Relaxed structures: amorphous SiO2/HfO2 with an oxide layer of 50% Ba and 50% Na

Each slab has the added oxide between SiO2 below and HfO2 above. Learned potentials melted, quenched and relaxed it. DFT then relaxed only its middle, for up to 12 steps.

A slab (Ba4Hf24Na4O102Si24), relaxed in r2SCAN:
158
Lattice="10.5 0 0 0 10.5 0 0 0 29" pbc="T T F"
O 1.272 0.677 5.345
O 3.287 2.171 5.312
O 3.533 9.895 5.257
O 3.229 7.18 5.606
O 9.991 2.781 5.699
O 2.45 4.68 5.823
Si 2.821 0.724 5.86
O 9.232 0.253 6.049
O 5.011 3.895 6
Si 0.002 1.269 6.106
O 7.404 2.807 6.156
Si 3.462 3.5 6.219
Si 3.416 8.642 6.287
Si 2.376 6.126 6.517
Si 8.826 3.444 6.627
O 8.62 5.064 6.726
O 0.836 6.633 6.679
Si 6.089 3.212 7.004
O 1.993 8.897 7.083
O 4.726 8.61 7.22
O 7.237 9.408 7.174
Si 8.752 9.887 7.348
O 6.768 6.92 7.42
O 3.221 0.674 7.466
O 9.786 8.64 7.521
Si 0.744 7.982 7.61
O 0.48 1.343 7.666
O 5.498 1.942 7.826
O 3.233 3.182 7.819
Si 7.53 5.58 7.842
Si 6.188 8.374 7.838
O 3.021 6.167 8.032
O 6.457 4.384 8.055
O 9.069 2.975 8.169
Si 3.953 1.817 8.368
O 8.807 0.345 8.667
Si 9.789 1.639 8.726
O 1.131 7.552 9.152
O 8.153 5.709 9.384
O 6.104 8.573 9.449
Si 2.508 6.678 9.481
O 3.725 7.66 9.833
O 3.717 1.58 9.892
O 10.406 2.058 10.156
Na 10.223 4.619 10.525
O 2.212 5.451 10.482
O 5.846 6.209 10.541
Si 5.214 7.692 10.502
Ba 2.073 10.081 10.491
Si 7.317 5.575 10.859
O 7.247 4.036 11.324
O 5.777 1.851 11.351
Si 4.182 2.034 11.451
O 3.903 3.646 11.517
O 8.317 1.665 11.608
O 10.436 10.464 11.65
Si 9.905 1.438 11.68
Si 2.93 4.872 11.889
O 4.9 8.348 11.945
O 8.065 6.488 11.956
O 2.157 8.13 11.986
Si 7.049 2.569 12.11
O 3.351 1.03 12.326
O 3.74 6.086 12.565
Si 3.497 7.724 12.733
O 0.071 2.395 12.811
O 1.762 4.322 12.8
O 9.78 4.899 12.812
Na 0.119 8.673 12.89
Si 0.354 3.877 13.483
Si 8.683 6.008 13.474
O 6.82 2.443 13.66
Na 1.969 0.631 14.218
O 9.511 7.217 14.152
O 3.611 8.215 14.23
Ba 5.822 10.244 14.254
O 7.639 5.325 14.42
O 10.488 10.009 14.761
O 0.376 3.865 15.053
O 4.242 1.213 15.335
Ba 5.734 3.917 15.599
O 2.981 5.181 15.829
Hf 9.83 8.556 15.798
O 7.912 9.398 15.807
Hf 3.329 7.091 15.987
O 1.834 1.863 16.213
O 5.318 7.571 16.21
O 1.409 7.781 16.208
Ba 9.521 1.49 16.372
Na 8.918 5.05 16.371
Si 3.378 1.429 16.671
Hf 1.747 3.808 16.796
O 7.578 3.201 17.196
O 8.607 7.235 17.236
Hf 6.805 8.372 17.212
O 3.795 2.916 17.307
O 10.323 3.785 17.56
O 3.447 0.209 17.708
O 10.357 9.418 17.654
O 3.285 7.134 17.99
O 6.118 9.932 18.145
Hf 1.436 8.002 18.308
O 1.966 3.842 18.811
O 0.244 6.598 18.768
O 5.649 4.708 18.86
O 6.661 7.23 18.948
O 0.518 1.505 18.961
Hf 7.206 3.344 19.079
Hf 8.811 6.932 19.242
Hf 4.674 0.146 19.349
O 5.728 2.031 19.291
Hf 4.029 3.474 19.367
Hf 0.071 3.318 19.468
Hf 4.745 6.847 19.485
Hf 10.257 10.278 19.547
O 8.592 4.979 19.831
O 8.701 2.082 19.861
O 4.037 8.744 19.898
O 8.776 8.827 19.943
O 1.267 9.162 19.862
O 3.356 1.683 20.013
O 3.515 5.362 20.044
O 4.729 0.028 21.582
O 9.98 0.018 21.597
O 4.73 3.525 21.583
O 9.982 3.519 21.599
O 4.731 7.027 21.579
O 9.982 7.022 21.6
O 2.202 0.022 21.778
O 7.454 0.031 21.789
O 2.204 3.525 21.781
O 7.456 3.528 21.788
O 2.202 7.025 21.776
O 7.458 7.029 21.788
Hf 3.321 1.774 22.064
Hf 8.572 1.778 22.083
Hf 3.32 5.277 22.063
Hf 8.573 5.277 22.084
Hf 3.32 8.774 22.061
Hf 8.572 8.78 22.082
Hf 0.74 0.02 23.177
Hf 5.981 0.03 23.171
Hf 0.742 3.521 23.178
Hf 5.982 3.529 23.171
Hf 0.74 7.022 23.178
Hf 5.982 7.029 23.168
O 4.691 1.781 23.539
O 4.69 5.282 23.538
O 4.69 8.779 23.535
O 1.892 1.771 23.596
O 7.133 1.781 23.606
O 9.95 1.771 23.552
O 1.888 5.276 23.596
O 7.13 5.279 23.601
O 9.945 5.27 23.557
O 1.889 8.769 23.596
O 7.13 8.781 23.602
O 9.945 8.778 23.555

A slab (Ba4Hf24Na4O102Si24), relaxed in r2SCAN:
158
Lattice="10.5 0 0 0 10.5 0 0 0 29" pbc="T T F"
O 6.418 1.572 5.347
O 4.098 6.416 5.348
O 6.151 4.342 5.373
O 1.29 6.825 5.392
O 8.534 3.008 5.52
O 9.166 7.465 5.492
O 7.341 9.453 5.654
O 0.769 2.7 5.919
Si 6.956 3.012 5.916
O 6.619 6.899 5.924
O 4.811 10.078 5.912
O 10.021 4.987 5.982
Si 5.498 5.743 5.98
Si 6.309 0.128 6.106
Si 10.364 6.546 6.122
Si 2.75 7.057 6.087
Si 7.791 7.989 6.207
Si 9.867 3.431 6.327
O 2.774 8.665 6.318
O 2.642 0.963 6.377
Si 3.431 10.082 6.741
Si 2.055 2.389 6.875
O 3.116 3.634 6.896
O 6.863 2.955 7.55
O 5.06 5.32 7.487
O 2.64 6.227 7.481
O 6.517 0.387 7.691
O 10.346 6.828 7.734
Si 3.524 4.917 7.84
O 8.091 8.083 7.815
O 9.66 3.035 7.902
O 3.594 10.123 8.347
O 1.585 2.335 8.433
Si 6.589 1.735 8.577
Si 9.029 7.041 8.654
O 8.13 5.674 8.828
Si 0.099 2.456 9.081
O 5.145 1.98 9.267
O 3.484 4.553 9.404
O 10.305 0.916 9.553
O 7.684 1.542 9.754
Si 3.35 9.713 9.898
O 9.269 7.601 10.133
O 0.001 3.559 10.249
O 6.102 4.439 10.174
Si 7.317 5.527 10.246
O 1.761 9.671 10.165
O 4.189 8.36 10.266
Si 4.546 4.55 10.619
Si 0.553 0.077 10.749
O 6.522 6.917 10.656
Si 4.766 1.692 10.799
O 3.737 0.479 10.867
O 7.645 9.592 10.91
Si 7.545 0.676 11.134
O 8.414 4.97 11.309
Si 5.064 7.388 11.282
O 4.246 3.123 11.448
Si 8.852 8.544 11.418
Si 9.953 4.401 11.536
O 4.314 5.91 11.476
O 10.139 9.537 11.538
O 6.057 1.176 11.651
O 0.782 1.266 11.858
O 0.438 5.421 12.21
O 8.54 1.107 12.322
O 5.2 8.177 12.649
O 9.781 3.273 12.741
O 8.607 7.88 12.823
Si 9.998 1.663 12.871
Ba 2.089 3.514 13.476
Si 5.099 8.629 14.243
O 10.377 1.234 14.317
Ba 5.757 1.862 14.251
Ba 9.237 5.832 14.342
O 3.59 9.188 14.532
O 6.186 9.752 14.632
O 4.088 4.301 14.798
O 7.044 4.33 14.817
O 3.303 1.69 15.041
Ba 9.044 9.674 14.992
O 5.346 7.224 15.062
Hf 5.498 5.337 15.644
O 1.61 3.949 15.975
Hf 2.791 10.394 15.975
O 7.962 1.391 16.337
Na 2.888 7.198 16.421
O 1.03 9.57 16.358
Hf 3.429 3.237 16.644
O 9.272 4.399 16.566
O 5.487 3.018 16.678
Hf 7.526 3.329 16.67
O 9.742 7.135 16.817
Na 6.064 10.044 16.933
O 3.914 9.274 17.236
O 4.213 5.403 17.295
O 6.873 5.282 17.38
O 3.131 1.353 17.458
O 8.787 9.476 17.541
Hf 0.397 3.615 17.556
O 0.152 1.765 18.144
Hf 8.86 6.049 18.148
Hf 0.259 8.871 18.18
Hf 8.681 1.054 18.311
O 1.858 7.672 18.446
O 2.257 3.447 18.512
O 7.934 2.881 18.559
Hf 5.439 5.628 18.921
O 6.938 0.082 18.969
O 10.262 4.851 18.96
O 7.107 7.087 18.998
Hf 3.317 8.919 19.122
O 1.621 10.154 19.095
Na 5.813 1.996 19.222
Hf 2.36 1.501 19.288
Hf 7.881 8.896 19.364
Na 1.873 5.646 19.485
O 9.632 7.557 19.473
O 4.433 7.258 19.632
O 4.059 0.334 19.697
O 4.869 3.938 19.677
O 9.591 10.324 19.673
O 3.1 2 21.305
O 8.35 1.999 21.308
O 3.1 5.502 21.305
O 8.35 5.5 21.307
O 3.101 8.999 21.304
O 8.35 8.998 21.306
O 0.378 1.997 21.507
O 5.629 1.999 21.503
O 0.378 5.496 21.505
O 5.629 5.498 21.502
O 0.379 8.997 21.504
O 5.628 8.999 21.501
Hf 4.517 0.25 21.789
Hf 9.767 0.245 21.792
Hf 4.517 3.749 21.788
Hf 9.766 3.746 21.793
Hf 4.516 7.249 21.787
Hf 9.766 7.246 21.792
Hf 1.853 1.996 22.892
Hf 7.103 1.997 22.892
Hf 1.854 5.496 22.892
Hf 7.103 5.498 22.892
Hf 1.855 8.995 22.891
Hf 7.102 8.998 22.891
O 0.708 0.245 23.317
O 3.151 0.248 23.261
O 5.957 0.249 23.314
O 8.399 0.247 23.265
O 0.708 3.746 23.32
O 3.149 3.748 23.26
O 5.958 3.75 23.316
O 8.399 3.749 23.266
O 0.71 7.246 23.317
O 3.15 7.249 23.263
O 5.958 7.249 23.314
O 8.399 7.249 23.267

A slab (Ba4Hf24Na4O102Si24), relaxed in r2SCAN:
158
Lattice="10.5 0 0 0 10.5 0 0 0 29" pbc="T T F"
O 2.559 4.74 5.291
O 4.433 6.752 5.304
O 5.259 4.156 5.36
O 10.474 4.151 5.628
Si 4.066 5.213 5.738
O 2.59 8.597 5.737
O 5.955 1.586 5.845
O 5.133 9.379 5.8
O 7.864 3.404 6.038
O 10.284 9.016 6.015
Si 4.122 8.143 6.144
Si 6.244 3.152 6.225
Si 1.242 4.993 6.242
O 0.971 6.608 6.274
O 7.634 10.082 6.302
Si 1.165 8.214 6.445
Si 6.064 0.06 6.459
Si 9.262 3.897 6.702
Si 8.955 9.348 6.941
O 3.843 5.244 7.337
O 9.126 5.378 7.344
O 8.441 7.936 7.515
O 4.256 7.725 7.742
O 5.896 3.523 7.771
O 1.379 4.453 7.794
O 9.848 2.943 7.917
O 5.434 0.229 7.958
O 1.408 8.662 7.978
O 6.817 6.023 8.118
Si 8.358 6.497 8.195
O 9.446 10.3 8.155
Si 3.867 6.323 8.531
Si 6.134 4.733 8.832
Si 0.545 3.571 8.891
O 1.57 2.35 9.246
Si 6.016 0.199 9.548
O 2.712 7.031 9.522
Si 1.721 8.413 9.509
O 7.571 0.791 9.61
O 4.814 5.432 9.558
Si 9.018 0.091 9.706
O 8.829 6.463 9.737
O 2.095 10.013 9.748
O 7.33 4.334 9.953
O 10.19 4.274 10.044
Si 1.401 0.978 10.119
O 5.881 9.264 10.163
O 10.283 0.93 10.288
O 5.186 1.295 10.536
Si 8.782 4.99 10.465
O 0.67 8.066 10.673
O 8.948 9.364 10.802
Na 3.862 9.698 11.05
O 2.243 1.181 11.45
Si 10.114 8.696 11.777
Na 6.932 8.335 11.93
O 1.648 3.752 12.137
O 8.905 5.137 12.055
Ba 3.174 5.836 12.116
Si 5.16 1.528 12.169
Si 2.241 2.383 12.553
O 3.906 2.519 12.727
O 9.269 7.602 12.657
O 3.74 8.256 12.68
O 0.365 9.79 12.704
O 6.326 2.389 12.839
O 4.885 0.105 12.867
O 0.93 6.311 13.016
Si 9.879 6.063 13.101
Na 8.474 2.928 13.476
Si 4.571 9.174 13.679
O 1.501 1.623 13.797
Si 0.397 0.397 13.947
O 5.969 8.583 14.142
O 9.456 0.966 14.244
Hf 5.2 3.426 14.401
O 4.053 4.985 14.451
O 9.578 5.278 14.486
O 6.955 4.069 14.987
O 3.677 9.546 15.026
Na 1.695 5.44 15.061
O 1.028 10.158 15.276
Ba 7.848 9.675 15.544
O 4.538 2.135 15.662
O 8.004 7.111 15.921
Hf 8.249 5.158 16.03
Si 2.396 9.641 15.997
Ba 4.609 6.927 16.427
O 2.081 8.196 16.621
Ba 0.741 2.131 16.994
O 2.782 0.184 17.235
O 8.894 3.512 17.245
O 2.106 5.706 17.415
O 6.717 5.614 17.504
O 6.247 0.606 17.596
O 9.214 0.72 17.611
Hf 4.445 1.771 17.614
O 9.627 5.935 17.636
O 6.309 8.46 17.572
O 9.627 8.521 17.654
Hf 0.77 7.222 17.937
Hf 7.918 7.378 18.037
O 3.07 3.082 18.086
O 5.862 3.088 18.128
Hf 7.718 2.02 18.187
O 0.683 3.546 19.11
Hf 2.434 4.669 19.103
Hf 9.561 4.591 19.216
Hf 6.219 4.725 19.233
O 1.058 8.693 19.248
O 4.226 8.755 19.195
Hf 6.033 9.726 19.159
Hf 9.646 9.981 19.174
Hf 2.644 9.929 19.294
O 4.349 5.5 19.49
O 7.881 8.806 19.518
O 0.848 0.682 19.619
O 4.32 0.817 19.553
O 7.901 3.462 19.622
O 7.843 0.781 19.743
O 0.8 6.06 19.669
O 7.849 6.061 19.697
O 2.591 4.851 21.326
O 6.093 4.851 21.326
O 9.594 4.851 21.324
O 2.593 10.1 21.327
O 6.091 10.101 21.327
O 9.594 10.1 21.328
O 2.593 2.126 21.519
O 6.093 2.126 21.521
O 9.59 2.127 21.519
O 2.592 7.378 21.517
O 6.092 7.377 21.52
O 9.592 7.377 21.519
Hf 0.841 1.011 21.809
Hf 4.342 1.011 21.81
Hf 7.841 1.012 21.81
Hf 0.841 6.261 21.808
Hf 4.342 6.262 21.808
Hf 7.842 6.262 21.808
Hf 2.593 3.597 22.908
Hf 6.093 3.598 22.909
Hf 9.592 3.598 22.909
Hf 2.592 8.847 22.91
Hf 6.093 8.848 22.91
Hf 9.593 8.847 22.91
O 7.842 2.449 23.337
O 0.841 2.45 23.332
O 4.342 2.45 23.335
O 0.841 4.892 23.282
O 4.341 4.892 23.282
O 7.844 4.891 23.282
O 0.843 7.699 23.333
O 4.341 7.7 23.334
O 7.843 7.699 23.336
O 0.843 10.142 23.284
O 4.342 10.141 23.285
O 7.842 10.14 23.284

A slab (Ba4Hf24Na4O102Si24), relaxed in r2SCAN:
158
Lattice="10.5 0 0 0 10.5 0 0 0 29" pbc="T T F"
O 8.712 0.802 5.332
O 0.924 1.578 5.446
O 3.571 0.845 5.499
O 3.072 6.178 5.487
O 9.361 3.34 5.574
O 2.744 3.464 5.587
O 6.132 10.405 5.73
O 8.337 8.736 5.773
Si 9.87 1.815 5.911
O 0.664 5.128 5.895
Si 2.43 1.911 6.016
O 8.807 6.131 5.983
O 4.128 8.732 5.957
Si 2.249 4.91 6.136
Si 7.721 10.218 6.075
Si 9.651 4.77 6.317
Si 4.583 10.281 6.257
Si 3.612 7.319 6.544
Si 8.448 7.494 6.813
O 4.711 6.505 7.422
O 9.931 1.533 7.515
O 7.008 7.413 7.507
O 2.51 1.845 7.643
O 2.352 7.602 7.553
O 7.852 10.403 7.688
O 2.392 4.998 7.761
O 4.439 0.126 7.859
O 9.295 4.494 7.89
O 9.434 7.773 8.091
O 7.606 2.42 8.184
O 6.715 4.896 8.272
Si 6.062 6.389 8.282
Si 8.604 1.15 8.368
Si 7.96 3.932 8.642
Si 2.115 6.365 8.592
Si 3.667 1.329 8.661
O 4.771 2.489 9.037
O 0.675 6.434 9.308
Si 9.977 7.481 9.558
Na 0.953 1.815 9.726
O 9.217 0.847 9.806
O 3.137 6.533 9.821
O 5.883 6.821 9.829
O 3.093 0.699 10.028
O 10.356 8.953 10.028
O 8.313 3.897 10.205
Na 6.757 9.008 10.457
Si 4.461 3.148 10.581
O 8.894 6.89 10.588
O 2.886 3.561 10.661
O 5.385 4.446 10.929
Si 9.647 10.161 10.894
O 0.341 3.67 10.96
Si 5.633 6.026 11.252
Si 2.819 6.804 11.396
O 5.04 9.776 11.437
O 0.571 0.169 11.53
Si 4.014 0.442 11.462
Si 9.275 3.642 11.523
O 4.697 1.939 11.642
O 2.154 8.26 11.63
O 8.408 9.771 11.745
Si 1.74 3.986 11.805
O 1.887 5.626 11.957
O 4.341 6.677 12.016
O 6.922 6.419 12.142
Si 8.563 6.512 12.154
Si 1.577 9.627 12.33
O 8.932 2.428 12.434
O 9.147 5.033 12.416
O 2.837 0.133 12.574
O 1.772 3.267 13.196
O 9.17 7.511 13.245
Na 5.064 8.419 13.47
O 0.704 9.251 13.621
Ba 8.018 0.647 14.068
Si 10.351 7.993 14.363
O 0.847 6.82 14.692
Ba 10.388 4.327 14.836
O 5.926 6.466 15.016
Ba 1.874 1.156 15.08
O 3.477 8.977 15.124
O 6.434 9.38 15.114
O 9.511 8.874 15.477
O 4.272 1.321 15.602
O 9.084 2.208 15.795
Na 6.813 4.519 15.843
O 8.664 6.074 15.844
Ba 3.294 6.516 15.944
Hf 7.142 7.623 15.914
Hf 4.729 9.938 16.221
O 2.376 3.271 16.832
O 5.533 8.005 17.161
O 0.441 0.547 17.357
O 5.297 3.81 17.361
O 5.821 0.749 17.487
Hf 4.129 2.181 17.546
O 10.262 4.09 17.481
O 0.446 7.484 17.496
Hf 9.822 9.227 17.57
O 3.139 0.264 17.71
Hf 9.395 2.073 17.721
Hf 9.3 6.014 17.778
O 8.319 7.887 17.77
O 8.49 0.15 18.15
O 7.626 5.209 18.214
O 3.162 8.173 18.448
O 2.49 5.642 18.505
Hf 1.532 3.918 18.58
O 7.764 2.528 18.8
Hf 1.693 0.633 19.038
Hf 6.311 4.06 19.034
Hf 4.953 7.69 18.996
Hf 6.779 0.682 19.147
O 2.742 2.379 19.146
Hf 1.521 7.304 19.156
O 0.246 2.204 19.377
O 0.521 9.304 19.401
O 5.348 2.217 19.523
O 0.083 5.82 19.505
O 5.309 5.796 19.532
O 5.662 9.43 19.58
O 3.739 0.563 21.148
O 8.992 0.558 21.147
O 3.74 4.051 21.139
O 8.995 4.069 21.139
O 3.746 7.54 21.145
O 8.998 7.569 21.137
O 6.264 0.561 21.343
O 1.017 4.062 21.341
O 6.269 4.06 21.327
O 1.025 7.563 21.337
O 6.271 7.556 21.328
O 1.018 0.56 21.353
Hf 5.148 2.312 21.629
Hf 10.405 2.312 21.631
Hf 5.149 5.807 21.623
Hf 10.405 5.815 21.624
Hf 5.156 9.306 21.626
Hf 10.405 9.31 21.636
Hf 2.49 0.558 22.736
Hf 7.736 0.562 22.727
Hf 2.489 4.058 22.728
Hf 7.733 4.064 22.719
Hf 2.488 7.554 22.73
Hf 7.739 7.56 22.719
O 3.779 2.311 23.105
O 9.025 2.318 23.093
O 3.778 5.798 23.099
O 6.584 5.811 23.148
O 9.025 5.819 23.09
O 3.78 9.302 23.093
O 9.028 9.311 23.103
O 1.338 2.313 23.161
O 6.586 2.317 23.152
O 1.335 5.812 23.157
O 1.34 9.304 23.167
O 6.589 9.308 23.151

A slab (Ba4Hf24Na4O102Si24), relaxed in r2SCAN:
158
Lattice="10.5 0 0 0 10.5 0 0 0 29" pbc="T T F"
O 4.519 5.859 5.19
O 6.736 7.377 5.329
O 4.384 8.617 5.292
O 4.951 3.143 5.524
O 5.227 0.574 5.726
O 8.844 5.83 5.667
Si 5.155 7.275 5.713
O 8.979 3.137 5.866
O 2.621 10.382 5.979
O 0.638 4.596 6.123
Si 4.517 4.554 6.181
Si 4.161 9.939 6.198
Si 8.043 7.101 6.264
O 9.036 8.365 6.326
O 8.569 0.456 6.372
O 1.422 2.11 6.434
Si 9.541 4.578 6.383
Si 5.426 1.963 6.541
Si 8.461 1.982 6.888
O 3.075 4.313 6.874
Si 1.598 0.597 7.014
Si 1.624 3.633 6.988
O 6.899 2.22 7.107
Si 9.264 9.726 7.162
O 0.322 10.137 7.207
O 5.689 4.797 7.288
O 5.017 7.252 7.339
O 7.51 6.721 7.761
O 4.37 9.854 7.838
O 4.508 1.939 7.895
O 9.303 4.631 8.016
Si 6.006 6.187 8.06
O 9.339 2.092 8.269
O 2.257 0.732 8.493
O 1.1 3.578 8.541
O 8.564 9.489 8.63
Si 3.866 0.668 8.679
Si 10.008 3.449 8.901
O 5.543 6.084 9.581
O 4.519 0.472 10.139
Na 7.521 1.941 10.052
Si 8.562 9.371 10.273
O 9.53 3.484 10.436
O 4.144 8.316 10.397
O 7.231 8.438 10.55
Si 4.574 6.756 10.702
O 9.794 8.421 10.8
O 8.517 0.274 11.002
O 3.352 5.773 10.984
Si 4.288 9.729 11.209
O 0.825 5.057 11.371
O 1.604 7.484 11.675
Si 9.951 4.338 11.847
Si 2.058 5.936 12.006
O 5.555 6.899 11.995
Si 6.523 8.202 11.977
O 3.01 10.242 11.987
Na 10.308 1.273 12.136
O 8.763 5.494 12.071
Si 0.254 8.236 12.084
O 5.59 9.547 12.219
O 0.593 9.698 12.685
O 10.094 3.339 13.046
O 7.619 7.88 13.114
Si 8.646 6.59 13.274
O 10.09 7.357 13.326
Si 2.11 9.988 13.337
O 2.384 5.588 13.505
O 1.825 0.946 13.998
O 2.646 8.83 14.224
Ba 6.456 1.092 14.39
O 4.239 1.992 14.643
Na 0.815 4.529 14.717
O 8.253 5.933 14.668
O 7.737 3.249 15.102
Si 2.788 1.598 15.228
Ba 4.193 4.604 15.267
O 2.01 2.926 15.677
Si 8.02 4.669 15.761
Ba 1.289 7.838 15.997
Ba 10.17 1.866 16.062
Na 7.868 8.57 16.149
O 2.705 0.432 16.374
O 6.443 10.314 16.374
O 9.488 4.718 16.526
O 9.821 9.772 16.58
O 6.759 5.207 16.658
O 2.635 5.741 16.828
O 4.568 1.293 18.2
Hf 2.819 0.082 18.328
O 8.178 0.923 18.331
O 0.838 0.96 18.343
Hf 6.233 10.472 18.27
O 0.98 3.6 18.392
O 4.514 4.135 18.442
O 1.313 8.947 18.355
O 7.848 8.898 18.377
O 4.452 9.194 18.357
O 8 3.533 18.458
Hf 9.739 10.088 18.507
Hf 9.742 4.718 18.593
Hf 2.537 4.994 18.602
Hf 6.448 4.909 18.688
O 0.631 6.161 18.917
O 8.312 6.017 19.154
O 5.941 6.689 19.472
O 2.997 6.634 19.721
Hf 4.521 2.507 19.875
Hf 1.222 7.786 19.939
Hf 7.785 7.761 19.939
O 2.795 1.295 19.986
O 6.245 1.3 20.04
Hf 8.055 2.188 19.995
Hf 0.972 2.259 19.982
Hf 4.485 8.004 19.955
O 9.767 8.655 20.209
O 9.775 1.095 20.305
O 9.779 3.719 20.41
O 2.735 3.779 20.421
O 6.261 3.829 20.428
O 6.232 9.064 20.445
O 2.769 9.102 20.463
O 1.016 2.606 22.09
O 4.508 2.604 22.092
O 8.003 2.604 22.092
O 1.013 7.862 22.066
O 4.506 7.857 22.07
O 8.005 7.859 22.067
O 1.013 5.133 22.276
O 4.508 5.13 22.286
O 8.009 5.13 22.281
O 1.015 10.389 22.264
O 4.518 10.387 22.267
O 8.013 10.387 22.265
Hf 2.764 9.27 22.546
Hf 6.263 9.269 22.548
Hf 9.764 9.273 22.544
Hf 2.76 4.015 22.578
Hf 6.258 4.016 22.579
Hf 9.761 4.018 22.573
Hf 1.016 1.348 23.668
Hf 4.515 1.348 23.671
Hf 8.013 1.348 23.67
Hf 1.012 6.611 23.654
Hf 4.508 6.611 23.662
Hf 8.01 6.61 23.657
O 9.762 2.644 24.043
O 2.758 7.902 24.023
O 6.258 7.903 24.024
O 9.76 7.902 24.016
O 2.766 0.198 24.082
O 6.267 0.199 24.087
O 9.765 0.2 24.082
O 2.762 2.642 24.052
O 6.258 2.644 24.053
O 2.757 5.46 24.098
O 6.261 5.463 24.096
O 9.763 5.463 24.091

A slab (Ba4Hf24Na4O102Si24), relaxed in r2SCAN:
158
Lattice="10.5 0 0 0 10.5 0 0 0 29" pbc="T T F"
O 7.79 6.24 5.286
O 4.939 6.402 5.338
O 10.41 6.859 5.276
O 6.233 4.165 5.511
O 9.533 4.225 5.616
O 0.733 9.463 5.647
O 2.525 7.428 5.661
O 2.498 0.951 5.826
Si 6.339 5.727 5.841
O 10.414 1.648 5.932
O 7.831 2.153 5.908
Si 9.263 5.832 5.868
Si 0.988 7.881 5.996
O 5.089 1.95 6.07
Si 1.001 0.464 6.274
Si 9.294 2.764 6.342
Si 6.422 2.822 6.378
Si 3.802 6.824 6.453
Si 3.625 1.691 6.737
O 2.949 3.075 7.224
O 6.349 5.993 7.448
O 4.55 7.909 7.418
O 3.467 5.588 7.486
O 9.305 6.053 7.493
O 0.857 7.606 7.599
O 1.061 4.887 7.835
O 0.977 0.293 7.88
O 7.126 8.416 7.923
O 3.947 0.714 7.971
O 9.174 3.035 7.965
O 6.599 3.22 7.965
Si 2.572 4.368 8.098
Si 0.24 6.236 8.228
Si 5.906 7.375 8.153
O 9.079 9.995 8.611
O 6.504 0.295 8.716
Si 7.905 3.385 8.943
Si 7.565 9.588 8.942
Si 4.984 0.705 9.239
Si 0.082 10.389 9.166
O 7.896 4.95 9.509
O 3.051 4.108 9.605
O 5.494 7.286 9.69
O 0.202 6.342 9.829
O 4.807 2.14 9.951
O 0.931 9.226 9.961
O 10.36 1.041 10.281
O 7.545 2.849 10.43
O 4.661 10.168 10.447
O 7.503 8.894 10.455
Si 4.212 3.497 10.56
O 5.427 4.512 10.855
Si 7.095 4.593 10.922
Si 6.475 7.671 10.892
Si 0.455 6.112 11.401
O 7.145 6.349 11.435
Si 1.435 9.001 11.49
O 1.714 5.151 11.714
O 3.005 8.803 11.814
Si 0.028 1.149 11.916
Si 4.465 9.547 11.94
O 3.427 3.221 11.978
O 0.675 7.631 12.022
O 0.887 2.522 12.109
O 9.726 5.354 12.076
O 5.573 8.312 12.095
O 0.943 10.294 12.338
Si 1.914 3.72 12.485
O 7.434 4.239 12.511
O 9.24 0.956 12.808
Na 7.442 2.127 13.221
O 4.72 10.456 13.224
Si 8.7 4.952 13.276
Ba 8.766 8.869 13.34
Ba 5.397 6.158 13.838
Na 3.733 2.061 13.971
O 8.305 6.343 14.018
O 1.99 3.904 14.055
O 9.134 3.923 14.425
O 7.319 9.711 15.149
O 6.069 1.863 15.191
Hf 5.419 0.001 15.368
O 3.407 6.247 15.546
O 6.687 4.889 15.624
O 3.51 0.546 15.698
O 0.249 5.774 15.71
O 5.481 7.927 15.812
Hf 1.965 4.909 15.904
O 3.724 3.33 16.007
Hf 8.766 5.474 15.972
Na 2.299 9.255 16.311
Ba 9.511 1.739 16.401
Hf 5.673 3.453 16.476
O 8.522 7.231 16.781
Hf 7.178 8.617 16.944
Hf 2.697 1.805 17.084
O 1.276 3.314 17.169
Hf 4.451 6.821 17.233
O 1.217 0.576 17.262
O 5.57 10.171 17.385
O 8.687 4.15 17.476
O 8.521 9.973 17.68
O 4.989 4.941 17.866
O 2.184 5.664 17.883
O 3.437 8.253 18.091
O 5.981 2.544 18.211
O 6.009 7.704 18.406
O 3.139 2.556 18.923
O 9.049 1.986 19.089
Hf 1.793 4.183 19.099
Hf 4.992 9.349 19.211
Hf 8.637 3.863 19.425
Ba 1.215 7.865 19.362
Hf 8.603 0.118 19.494
Hf 5.044 3.738 19.5
Na 1.569 0.837 19.641
O 10.425 4.721 19.861
O 6.849 4.569 19.999
O 10.355 9.996 20.041
O 3.388 10.117 20.008
O 6.726 10.161 20.015
O 3.391 4.878 20.062
O 1.597 3.477 21.652
O 5.095 3.476 21.652
O 8.595 3.477 21.653
O 1.593 8.727 21.653
O 5.096 8.727 21.655
O 8.595 8.727 21.655
O 1.597 0.752 21.848
O 5.098 0.751 21.848
O 1.599 6.002 21.845
O 5.095 6.002 21.849
O 8.595 0.751 21.852
O 8.596 6 21.852
Hf 3.346 4.888 22.137
Hf 6.845 4.888 22.137
Hf 10.347 4.888 22.136
Hf 3.346 10.139 22.137
Hf 6.846 10.138 22.142
Hf 10.346 10.137 22.14
Hf 1.597 2.224 23.235
Hf 5.097 2.223 23.235
Hf 8.596 2.223 23.237
Hf 1.598 7.472 23.235
Hf 5.096 7.473 23.238
Hf 8.597 7.473 23.238
O 3.346 3.516 23.608
O 6.842 3.515 23.608
O 10.347 3.514 23.606
O 3.342 8.766 23.607
O 6.846 8.765 23.613
O 10.346 8.762 23.61
O 3.347 1.076 23.662
O 6.845 1.075 23.666
O 10.347 1.075 23.662
O 3.347 6.325 23.664
O 6.844 6.326 23.662
O 10.349 6.323 23.661
